Relaxed structures from a DFT study of an O vacancy near the interface of amorphous HfO2 on amorphous InGa3Zn2O8

They can include metastable forms and reference structures, such as a clean host or a free molecule. Learned potentials proposed many of the starting structures, and made any amorphous part.

A reaction's end (Ga30HHf40In10O159Zn20, charge +1), relaxed in r2SCAN:
260
Lattice="11 0 0 0 11 0 0 0 25.96" pbc="T T T"
O 6.117 8.412 0.096
Ga 0.939 4.907 0.156
O 0.652 1.346 0.406
Ga 1.74 9.349 0.524
O 4.313 0.012 0.656
H 3.127 5.567 0.802
O 9.872 5.917 0.829
O 0.324 8.146 0.846
O 4.063 5.823 0.908
O 3.384 8.491 0.918
Zn 4.86 1.901 1.045
In 9.832 2.444 1.116
O 7.702 9.997 1.248
Zn 7.345 0.854 1.655
O 7.011 5.717 1.844
Zn 7.004 7.975 1.785
In 9.772 9.745 1.787
Ga 0.66 6.572 1.945
Ga 4.474 9.745 2.034
O 1.081 10.354 1.955
Ga 1.463 1.248 2.121
O 3.252 1.873 2.249
O 6.358 2.487 2.256
O 0.755 3.031 2.432
O 8.832 7.818 2.404
O 9.388 0.836 2.497
Ga 8.869 5.683 2.469
O 9.08 3.754 2.626
Zn 5.902 4.349 2.778
In 3.54 6.794 2.825
O 1.709 7.723 3.032
O 5.261 8.062 2.959
O 5.767 10.941 2.987
Zn 2.767 3.347 3.359
O 10.682 5.845 3.362
O 3.352 10.013 3.502
O 4.129 4.814 3.554
Zn 7.868 2.721 3.729
Ga 1.494 9.55 3.701
Zn 4.104 0.805 3.785
Ga 0.031 4.076 3.795
O 10.405 9.584 3.935
O 1.234 0.75 4.086
O 8.347 5.994 4.346
Ga 6.814 10.691 4.438
In 10.162 0.73 4.507
In 9.192 7.906 4.492
O 6.544 3.69 4.815
O 1.729 4.239 4.769
Ga 5.657 8.018 4.782
O 7.26 8.964 4.784
O 8.071 1.008 4.947
O 10.174 2.958 5.016
O 3.322 6.825 5.022
O 3.66 2.075 5.135
Ga 3.289 5.035 5.368
Ga 7.25 5.212 5.528
O 1.618 9.281 5.578
O 5.919 6.464 5.667
O 5.861 0.282 5.92
In 1.931 1.228 6.027
Zn 5.119 2.928 6.071
Ga 2.778 8.061 6.211
O 4.623 8.69 6.331
O 9.79 7.873 6.477
O 10.845 0.303 6.556
Zn 0.05 9.295 6.73
Ga 7.479 1.083 6.794
Ga 10.48 3.394 6.776
O 4.128 4.492 6.905
Ga 4.792 10.38 7.101
O 1.079 2.631 7.315
O 10.533 5.123 7.347
O 7.921 5.177 7.255
Zn 5.67 7.143 7.42
O 3.067 10.996 7.372
O 6.343 2.368 7.487
O 9.118 2.303 7.562
Ga 9.129 6.601 7.632
O 2.043 7.456 7.777
O 8.354 10.727 7.756
Ga 9.954 0.627 8.209
O 7.418 7.627 8.218
Zn 0.918 5.895 8.338
O 5.843 10.453 8.574
In 7.726 3.599 8.667
O 0.422 9.822 8.675
Ga 4.214 4.633 8.846
Ga 7.469 9.404 8.848
O 4.564 6.629 8.898
Ga 2.234 10.327 8.906
Zn 1.767 2.644 9.037
Zn 5.468 1.545 9.149
O 3.784 2.828 9.164
O 10.216 6.905 9.227
Ga 2.877 7.381 9.498
O 6.032 4.595 9.623
O 2.386 5.451 9.626
O 3.513 9.174 9.566
O 1.968 0.764 9.972
O 9.921 0.996 10.038
O 7.191 2.021 10.027
Ga 10.736 8.701 10.036
O 8.952 9.325 10.124
In 6.331 6.632 10.212
O 8.865 4.163 10.436
O 6.428 8.832 10.467
O 1.365 7.848 10.623
Ga 9.561 5.871 10.691
Ga 4.881 9.888 10.711
O 4.87 0.706 10.778
O 1.126 3.127 10.764
Ga 8.307 0.919 11.001
Zn 0.504 0.451 11.151
In 3.33 1.976 11.227
O 8.154 6.862 11.191
Ga 1.841 4.774 11.449
Zn 7.182 3.465 11.505
O 3.556 4.013 11.681
O 10.974 5.316 11.699
Ga 7.956 8.803 11.693
O 5.055 6.693 11.864
O 0.081 9.601 11.863
In 10.243 3.143 12.021
O 7.697 10.67 12.203
O 4.524 9.374 12.414
O 8.311 2.107 12.475
Ga 4.726 5.069 12.535
Ga 1.131 8.033 12.514
O 10.943 1.288 12.812
O 2.108 6.313 12.841
O 2.772 0.914 12.921
O 6.245 4.142 12.959
Zn 5.689 8.048 13.207
O 1.285 3.715 13.321
O 10.579 7.396 13.414
O 7.592 8.235 13.387
Zn 10.348 10.411 13.464
Zn 3.442 10.211 13.65
O 9.704 4.184 13.825
Hf 0.241 5.51 13.886
Hf 7.39 0.803 14.08
Hf 1.524 1.925 14.103
O 2.093 8.613 14.075
O 4.304 5.235 14.382
Zn 8.903 7.422 14.549
O 5.696 2.023 14.689
Hf 3.166 6.907 14.725
O 8.905 10.675 14.731
Hf 5.768 4.016 15.029
O 4.903 7.935 14.974
O 0.53 10.828 15.05
O 8.425 2.13 15.335
O 6.105 10.613 15.253
O 1.652 5.646 15.385
O 2.981 2.409 15.498
O 3.285 10.561 15.541
O 7.354 5.057 15.59
O 10.07 5.938 15.629
O 0.324 2.248 15.732
Hf 9.15 4.06 15.833
Hf 9.916 0.853 16.104
Hf 4.581 0.983 16.107
Hf 1.539 9.46 16.149
O 7.924 7.839 16.177
Hf 6.151 8.862 16.416
O 2.671 7.666 16.607
O 10.971 8.107 16.702
O 5.404 3.968 17.01
Hf 1.805 2.996 17.149
O 10.95 4.126 17.099
Hf 0.677 6.21 17.097
O 10.118 10.383 17.492
O 5.947 1.225 17.59
O 5.457 7.208 17.557
O 8.429 4.287 17.744
Hf 9.122 8.49 17.741
Hf 6.846 5.657 17.782
O 9.497 1.841 17.881
O 3.492 1.878 17.883
O 4.926 9.742 17.899
O 7.488 9.712 17.868
O 2.143 10.062 17.899
O 2.178 4.827 18.028
Hf 3.659 8.107 18.429
O 1.038 1.756 18.534
O 8.217 6.859 18.712
Hf 5.276 2.863 18.77
Hf 10.03 3.658 18.927
O 10.729 5.773 18.931
O 1.629 7.516 18.995
Hf 10.043 0.417 19.247
Hf 6.387 10.938 19.178
Hf 2.663 0.492 19.296
O 6.064 4.799 19.406
O 10.104 8.442 19.551
O 3.824 6.488 19.671
O 6.903 2.123 19.791
Hf 1.758 5.619 19.927
O 4.625 0.931 19.982
O 3.247 9.435 20.094
O 8.323 10.809 20.107
O 0.751 10.793 20.176
O 0.725 3.883 20.324
O 8.861 4.542 20.337
O 4.17 3.44 20.39
O 9.854 2.076 20.455
Hf 9.431 6.518 20.476
Hf 0.942 8.778 20.509
O 6.094 9.705 20.855
O 2.363 1.57 21.123
Hf 4.729 5.326 21.124
Hf 7.583 3.255 21.299
O 0.373 6.79 21.287
O 8.012 7.669 21.372
Hf 0.561 2.258 21.518
O 2.643 5.594 21.741
Hf 8.028 9.63 21.781
Hf 4.23 1.965 21.935
Hf 4.356 9.036 21.862
O 10.216 9.465 21.916
O 6.606 4.909 22.001
O 5.223 7.143 22.076
O 2.265 8.436 22.129
O 6.228 2.139 22.515
O 4.272 10.949 22.534
O 9.094 5.766 22.609
O 4.229 3.929 22.827
O 8.719 2.764 22.918
Hf 7.156 6.687 22.994
O 0.522 3.451 23.117
Hf 1.59 6.772 23.067
O 0.407 0.934 23.241
O 6.955 8.767 23.407
O 8.593 10.732 23.462
Hf 10.612 10.152 23.713
Hf 9.702 4.311 23.834
O 3.188 1.73 24.002
O 0.346 8.241 23.981
O 4.176 8.927 24.031
Hf 7.14 2.216 24.417
O 3.041 6.306 24.418
O 0.229 5.807 24.471
Hf 3.926 10.893 24.576
O 6.11 0.333 24.733
Hf 1.291 2.167 24.67
Hf 4.17 4.402 24.668
O 5.673 5.92 24.651
O 8.199 6.915 24.816
O 8.001 4.05 24.94
O 1.925 10.356 24.974
Hf 7.434 9.868 25.094
Hf 10.065 7.353 25.329
O 5.445 3.004 25.428
Hf 4.479 7.496 25.354
O 9.544 9.443 25.443
O 10.722 3.536 25.539
O 2.372 3.816 25.464
O 8.296 1.445 25.903
Zn 7.216 5.489 25.913

A reaction's end (Ga30HHf40In10O159Zn20, charge +1), relaxed in r2SCAN:
260
Lattice="11 0 0 0 11 0 0 0 25.96" pbc="T T T"
Ga 0.942 5.024 0.206
O 0.598 1.395 0.485
Ga 1.823 9.287 0.502
O 4.482 5.607 0.706
O 0.578 7.962 0.666
O 4.266 10.871 0.68
In 9.546 2.453 0.946
O 3.396 8.302 0.901
Zn 4.748 1.804 0.998
O 10.199 5.861 0.966
O 7.7 9.856 1.373
Zn 7.217 0.759 1.748
O 7.219 5.859 1.711
Zn 7.075 7.915 1.774
In 9.78 9.906 1.821
H 1.255 3.634 1.944
O 1.025 10.27 1.917
Ga 1.436 1.186 2.142
O 6.139 2.611 2.143
Zn 5.666 4.607 2.083
In 2.898 6.253 2.096
Ga 4.463 9.567 2.05
O 3.186 1.869 2.267
Ga 0.054 7.024 2.279
O 9.332 0.903 2.441
O 9.271 7.844 2.396
O 0.751 3.091 2.574
O 8.819 3.588 2.551
Ga 8.854 5.423 2.594
O 5.349 8.066 2.789
O 5.784 10.984 3.012
O 1.472 7.747 3.17
O 4.226 4.904 3.429
O 10.552 5.704 3.539
O 3.322 9.968 3.475
Zn 7.449 2.762 3.629
Zn 3.145 3.25 3.626
Ga 1.449 9.558 3.727
Zn 4.094 0.716 3.776
O 1.163 0.749 4.027
O 10.267 9.706 4.039
Ga 0.364 4.2 4.099
O 8.133 6.073 4.277
In 10.068 0.847 4.489
In 8.996 8 4.532
Ga 6.748 10.601 4.515
Ga 5.313 7.858 4.618
O 2.038 4.415 4.798
O 3.429 7.098 4.832
O 7.046 8.842 4.806
O 7.996 0.985 4.928
O 10.36 2.988 5.047
O 6.53 3.561 5.074
O 3.624 1.969 5.151
Ga 3.675 5.328 5.261
Ga 7.16 5.189 5.525
O 5.732 6.359 5.644
O 1.621 9.427 5.616
O 5.817 0.289 5.959
In 1.856 1.115 6.038
Zn 5.014 2.882 6.193
Ga 2.765 8.139 6.18
O 9.771 7.873 6.445
O 4.595 8.713 6.392
O 10.788 0.339 6.538
Zn 10.979 9.336 6.679
Ga 7.447 1.125 6.773
Ga 10.477 3.372 6.845
O 4.111 4.527 6.88
O 7.914 5.21 7.232
Ga 4.779 10.384 7.163
O 1.077 2.585 7.329
O 10.542 5.126 7.318
O 3.066 0.039 7.42
Zn 5.69 7.246 7.365
O 6.303 2.341 7.565
O 9.079 2.319 7.556
Ga 9.125 6.608 7.618
O 2.042 7.461 7.719
O 8.327 10.752 7.741
Ga 9.927 0.632 8.214
O 7.418 7.662 8.189
Zn 0.937 5.904 8.287
O 0.405 9.85 8.647
O 5.832 10.457 8.632
In 7.694 3.628 8.666
Ga 4.226 4.679 8.808
Ga 7.469 9.427 8.848
O 4.576 6.671 8.859
Ga 2.214 10.347 8.928
Zn 1.803 2.66 9.03
Zn 5.475 1.564 9.202
O 3.794 2.873 9.158
O 10.22 6.917 9.197
Ga 2.885 7.406 9.45
O 6.029 4.634 9.606
O 2.394 5.485 9.595
O 3.507 9.195 9.558
O 1.968 0.782 9.996
O 9.921 1.02 10.036
Ga 10.736 8.713 10.009
O 7.198 2.063 10.07
O 8.959 9.346 10.107
In 6.331 6.662 10.185
O 8.88 4.177 10.421
O 6.442 8.843 10.472
O 1.367 7.875 10.588
Ga 9.573 5.885 10.67
Ga 4.893 9.908 10.695
O 4.86 0.728 10.806
O 1.15 3.162 10.758
Ga 8.316 0.947 11.014
Zn 0.497 0.464 11.156
In 3.328 2.013 11.233
O 8.165 6.879 11.16
Ga 1.86 4.826 11.415
Zn 7.233 3.494 11.54
O 3.559 4.048 11.68
O 10.99 5.343 11.68
Ga 7.973 8.818 11.68
O 0.083 9.618 11.847
O 5.08 6.711 11.857
In 10.284 3.158 12.017
O 7.714 10.688 12.206
O 4.538 9.388 12.4
O 8.354 2.121 12.495
Ga 4.749 5.088 12.522
Ga 1.151 8.062 12.489
O 10.98 1.304 12.827
O 2.118 6.342 12.811
O 2.813 0.949 12.94
O 6.251 4.149 12.97
Zn 5.71 8.07 13.198
O 1.29 3.737 13.333
O 10.601 7.431 13.398
O 7.612 8.249 13.369
Zn 10.369 10.413 13.47
Zn 3.472 10.234 13.644
O 9.712 4.216 13.799
Hf 0.254 5.542 13.866
Hf 7.421 0.818 14.088
Hf 1.563 1.956 14.108
O 2.121 8.639 14.051
O 4.301 5.26 14.365
Zn 8.936 7.478 14.536
O 5.736 2.037 14.694
Hf 3.187 6.943 14.705
O 8.922 10.684 14.742
Hf 5.737 4.029 15.035
O 4.927 7.959 14.969
O 0.522 10.789 15.056
O 8.479 2.147 15.339
O 6.129 10.629 15.274
O 1.664 5.692 15.361
O 3.042 2.466 15.492
O 3.308 10.594 15.538
O 7.322 5.081 15.588
O 10.072 5.974 15.606
O 0.416 2.178 15.778
Hf 9.128 4.109 15.794
Hf 9.94 0.851 16.121
Hf 4.605 1.01 16.106
O 7.955 7.907 16.151
Hf 1.573 9.474 16.153
Hf 6.169 8.873 16.427
O 2.709 7.689 16.598
O 10.997 8.126 16.705
O 5.409 3.932 17.019
O 10.955 4.129 17.04
Hf 0.684 6.222 17.073
Hf 1.833 3.003 17.151
O 5.477 7.181 17.544
O 10.108 10.393 17.524
O 5.939 1.198 17.621
O 8.439 4.269 17.707
Hf 9.135 8.502 17.742
Hf 6.849 5.628 17.796
O 9.511 1.83 17.909
O 3.49 1.877 17.889
O 4.945 9.702 17.948
O 7.487 9.7 17.913
O 2.138 10.125 17.895
O 2.183 4.835 18.015
Hf 3.692 8.075 18.431
O 1.037 1.83 18.588
O 8.24 6.845 18.672
Hf 5.274 2.845 18.795
Hf 10.057 3.643 18.887
O 10.754 5.762 18.9
O 1.654 7.512 18.972
Hf 6.383 10.926 19.219
Hf 10.043 0.417 19.284
Hf 2.644 0.52 19.318
O 6.052 4.78 19.409
O 10.136 8.434 19.547
O 3.839 6.471 19.693
O 6.902 2.094 19.803
Hf 1.779 5.622 19.915
O 4.604 0.928 20.006
O 3.238 9.41 20.093
O 8.327 10.803 20.131
O 8.834 4.516 20.238
O 0.766 10.787 20.171
O 4.161 3.437 20.412
O 0.704 3.922 20.355
Hf 9.466 6.487 20.431
O 9.829 2.087 20.507
Hf 0.974 8.77 20.491
O 6.119 9.73 20.959
O 2.328 1.613 21.162
Hf 4.745 5.306 21.165
Hf 7.646 3.225 21.285
O 0.413 6.798 21.259
O 8.049 7.664 21.311
Hf 0.536 2.328 21.566
O 2.655 5.576 21.744
Hf 8.079 9.612 21.809
Hf 4.347 9.021 21.861
O 10.225 9.53 21.905
Hf 4.199 1.99 21.97
O 6.643 4.863 21.972
O 5.301 7.154 22.049
O 2.277 8.433 22.155
O 9.161 5.672 22.448
O 6.224 2.093 22.497
O 4.171 10.939 22.522
O 4.247 3.939 22.872
Hf 7.254 6.623 22.926
O 8.664 2.838 23.005
Hf 1.632 6.752 23.053
O 0.453 3.495 23.185
O 0.391 0.968 23.288
O 7.294 8.633 23.538
O 8.612 10.784 23.494
Hf 10.611 10.178 23.716
Hf 9.643 4.394 23.942
O 0.256 8.211 23.882
O 4.267 8.89 24.028
O 3.146 1.718 24.064
Hf 7.079 2.108 24.385
O 3.108 6.314 24.394
O 0.317 5.815 24.505
O 5.822 5.886 24.493
Hf 3.893 10.843 24.548
O 6.028 0.252 24.666
Hf 1.254 2.212 24.721
O 8.508 6.352 24.709
Hf 4.15 4.405 24.768
O 1.891 10.3 24.957
Hf 7.471 9.923 25.171
O 8.122 3.728 25.275
Hf 4.635 7.402 25.334
Hf 10.151 7.372 25.313
O 5.427 2.919 25.382
O 2.342 3.828 25.507
O 9.58 9.408 25.505
O 10.736 3.568 25.611
Zn 7.211 5.344 25.825
O 8.126 1.107 25.905
O 6.279 8.349 25.949

A reaction's end (Ga30HHf40In10O159Zn20, charge +1), relaxed in r2SCAN:
260
Lattice="11 0 0 0 11 0 0 0 25.96" pbc="T T T"
O 6.231 8.372 0.008
Ga 0.85 4.792 0.128
O 0.607 1.296 0.379
Ga 1.836 9.384 0.548
O 4.564 5.518 0.683
O 4.27 10.861 0.693
O 10.466 5.822 0.899
O 0.43 8.207 0.882
O 3.36 8.318 0.899
Zn 4.806 1.775 1.006
In 9.717 2.433 1.104
O 7.808 9.79 1.343
Zn 7.319 0.714 1.726
O 7.256 5.887 1.735
Zn 7.086 7.93 1.771
In 9.878 9.82 1.815
In 2.929 5.887 1.952
Ga 4.445 9.546 2.049
O 1.127 10.399 1.989
Ga 1.433 1.342 2.087
Zn 5.757 4.566 2.089
O 6.129 2.615 2.182
O 3.225 1.86 2.265
O 0.592 3.032 2.338
Ga 0.154 6.94 2.315
O 9.334 0.841 2.462
O 9.307 7.69 2.466
O 8.765 3.64 2.566
Ga 8.813 5.473 2.76
O 5.36 8.075 2.8
O 5.848 10.984 2.971
O 4.285 4.886 3.449
O 1.283 7.936 3.432
O 10.588 5.636 3.533
O 3.386 9.952 3.55
Zn 3.2 3.223 3.601
Zn 7.436 2.75 3.656
Zn 4.153 0.722 3.767
Ga 1.47 9.824 3.825
Ga 0.371 4.027 3.876
H 1.948 7.441 3.979
O 10.247 9.755 4.038
O 1.197 0.8 4.098
O 8.148 6.102 4.411
In 10.07 0.874 4.503
Ga 6.778 10.619 4.496
Ga 5.322 7.916 4.618
In 9.028 8.044 4.564
O 2.011 4.334 4.689
O 7.061 8.86 4.818
O 7.992 1.022 4.929
O 3.226 7.079 4.865
O 10.347 2.983 5.018
O 6.527 3.578 5.103
O 3.658 1.963 5.157
Ga 3.597 5.311 5.236
Ga 7.087 5.217 5.576
O 5.637 6.388 5.624
O 1.635 9.502 5.699
O 5.821 0.29 5.935
In 1.876 1.194 6.088
Zn 4.996 2.915 6.201
Ga 2.743 8.177 6.257
O 4.576 8.724 6.36
O 9.778 7.92 6.48
O 10.787 0.386 6.58
Zn 10.979 9.385 6.743
Ga 7.422 1.157 6.762
Ga 10.464 3.435 6.792
O 4.054 4.545 6.87
Ga 4.775 10.407 7.139
O 1.069 2.678 7.325
O 10.494 5.168 7.332
O 7.846 5.26 7.275
Zn 5.669 7.26 7.368
O 3.084 0.085 7.455
O 9.063 2.381 7.537
O 6.275 2.355 7.569
Ga 9.1 6.64 7.626
O 8.306 10.8 7.746
O 2.012 7.481 7.769
Ga 9.888 0.714 8.211
O 7.396 7.702 8.168
Zn 0.899 5.922 8.318
O 5.814 10.463 8.616
In 7.67 3.648 8.672
O 0.421 9.85 8.683
Ga 4.188 4.689 8.808
Ga 7.453 9.456 8.843
O 4.55 6.684 8.855
Ga 2.217 10.367 8.945
Zn 1.765 2.69 9.042
Zn 5.448 1.57 9.195
O 3.763 2.883 9.154
O 10.195 6.936 9.217
Ga 2.864 7.412 9.487
O 5.991 4.642 9.611
O 2.373 5.488 9.609
O 3.492 9.201 9.582
O 1.945 0.807 10.001
O 9.898 1.048 10.038
Ga 10.722 8.723 10.023
O 7.175 2.071 10.063
O 8.939 9.366 10.107
In 6.3 6.669 10.186
O 8.853 4.188 10.429
O 6.42 8.85 10.466
O 1.349 7.866 10.615
Ga 9.547 5.894 10.681
Ga 4.878 9.914 10.709
O 4.843 0.733 10.8
O 1.114 3.175 10.767
Ga 8.289 0.952 11.01
Zn 0.472 0.468 11.152
In 3.311 2.016 11.233
O 8.134 6.889 11.154
Ga 1.836 4.826 11.435
Zn 7.21 3.495 11.537
O 3.538 4.045 11.687
O 10.961 5.351 11.694
Ga 7.947 8.825 11.674
O 0.063 9.619 11.848
O 5.045 6.716 11.857
In 10.255 3.16 12.018
O 7.678 10.693 12.198
O 4.532 9.399 12.414
O 8.328 2.121 12.492
Ga 4.729 5.089 12.523
Ga 1.13 8.057 12.503
O 10.957 1.304 12.826
O 2.099 6.334 12.822
O 2.793 0.944 12.936
O 6.238 4.159 12.967
Zn 5.693 8.068 13.2
O 1.275 3.738 13.333
O 10.583 7.43 13.416
O 7.595 8.252 13.366
Zn 10.352 10.411 13.466
Zn 3.447 10.231 13.652
O 9.696 4.205 13.808
Hf 0.234 5.535 13.878
Hf 7.397 0.81 14.08
Hf 1.542 1.955 14.102
O 2.105 8.631 14.058
O 4.29 5.25 14.369
Zn 8.917 7.474 14.534
O 5.712 2.03 14.683
Hf 3.172 6.93 14.709
O 8.9 10.672 14.727
Hf 5.731 4.021 15.032
O 4.913 7.947 14.969
O 0.513 10.785 15.046
O 8.454 2.134 15.33
O 6.11 10.618 15.263
O 1.652 5.677 15.364
O 3.016 2.446 15.497
O 3.287 10.58 15.546
O 7.321 5.063 15.593
O 10.063 5.951 15.62
O 0.388 2.182 15.765
Hf 9.125 4.084 15.806
Hf 9.923 0.839 16.101
Hf 4.592 0.993 16.102
O 7.941 7.877 16.154
Hf 1.549 9.459 16.156
Hf 6.159 8.864 16.419
O 2.694 7.675 16.599
O 10.986 8.102 16.704
O 5.395 3.93 17.013
O 10.952 4.112 17.055
Hf 0.678 6.201 17.081
Hf 1.819 2.977 17.155
O 5.471 7.18 17.543
O 10.116 10.373 17.494
O 5.943 1.195 17.601
O 8.431 4.261 17.72
Hf 9.13 8.482 17.736
Hf 6.846 5.627 17.786
O 9.508 1.822 17.879
O 3.488 1.856 17.888
O 4.938 9.704 17.927
O 7.491 9.695 17.889
O 2.129 10.079 17.905
O 2.182 4.812 18.011
Hf 3.683 8.07 18.426
O 1.034 1.768 18.577
O 8.236 6.835 18.678
Hf 5.277 2.832 18.78
Hf 10.045 3.636 18.894
O 10.749 5.749 18.91
O 1.65 7.494 18.98
Hf 10.063 0.405 19.247
Hf 6.4 10.921 19.201
Hf 2.669 0.479 19.315
O 6.062 4.764 19.4
O 10.132 8.419 19.541
O 3.837 6.454 19.674
O 6.913 2.082 19.783
Hf 1.782 5.601 19.913
O 4.628 0.911 19.991
O 3.254 9.409 20.087
O 8.353 10.787 20.116
O 0.759 10.774 20.197
O 0.727 3.883 20.325
O 8.853 4.513 20.274
O 4.179 3.417 20.406
Hf 9.458 6.487 20.444
O 9.841 2.071 20.456
Hf 0.966 8.748 20.499
O 6.126 9.714 20.912
O 2.371 1.57 21.14
Hf 4.76 5.295 21.146
Hf 7.628 3.211 21.274
O 0.41 6.767 21.273
O 8.036 7.654 21.317
Hf 0.563 2.26 21.503
O 2.672 5.547 21.735
Hf 8.074 9.603 21.791
Hf 4.365 9.009 21.852
O 10.238 9.415 21.933
Hf 4.231 1.974 21.963
O 6.649 4.863 21.966
O 5.29 7.142 22.026
O 2.298 8.398 22.124
O 6.245 2.084 22.502
O 9.124 5.699 22.5
O 4.23 10.925 22.527
O 8.724 2.747 22.922
O 4.273 3.928 22.861
Hf 7.229 6.637 22.951
O 0.506 3.42 23.122
Hf 1.664 6.719 23.051
O 0.418 0.898 23.219
O 7.162 8.678 23.475
O 8.628 10.753 23.471
Hf 10.637 10.125 23.71
Hf 9.677 4.308 23.823
O 3.192 1.71 24.04
O 0.409 8.203 23.976
O 4.246 8.87 24.024
Hf 7.127 2.128 24.396
O 0.306 5.746 24.43
O 3.102 6.27 24.428
O 5.808 5.916 24.483
Hf 3.951 10.834 24.554
O 6.079 0.245 24.716
Hf 1.275 2.104 24.651
Hf 4.176 4.371 24.755
O 8.477 6.646 24.779
O 8.032 3.905 25.022
O 1.938 10.336 24.962
Hf 7.5 9.863 25.132
Hf 10.246 7.337 25.341
Hf 4.6 7.412 25.347
O 5.442 2.894 25.384
O 9.594 9.384 25.43
O 10.655 3.444 25.503
O 2.327 3.791 25.521
Zn 7.259 5.464 25.816
O 8.182 1.238 25.944
